Relaxed crystal structures

SrSi4As2 (Cmmm), relaxed in r2SCAN:
{"group": "Cmmm", "cell": {"a": 3.698, "b": 21.199, "c": 4.018}, "sites": [["Sr", "2a", 0, 0, 0], ["As", "4j", 0, 0.4147, 0.5], ["Si", "4j", 0, 0.1552, 0.5], ["Si", "4i", 0, 0.2166, 0]]}

BeSi4As2 (I41/amd), relaxed in r2SCAN:
{"group": "I4_1/amd", "origin": 1, "cell": {"a": 3.815, "c": 37.499}, "sites": [["Be", "4a", 0, 0, 0], ["Si", "8e", 0, 0, 0.1433], ["As", "8e", 0, 0, 0.2821], ["Si", "8e", 0, 0, 0.4295]]}

SiAs2O4 (P42/m), relaxed in r2SCAN:
{"group": "P4_2/m", "cell": {"a": 5.661, "c": 8.941}, "sites": [["Si", "2e", 0, 0, 0.25], ["As", "4j", 0.1981, 0.3875, 0], ["O", "8k", 0.1402, 0.194, 0.1516]]}
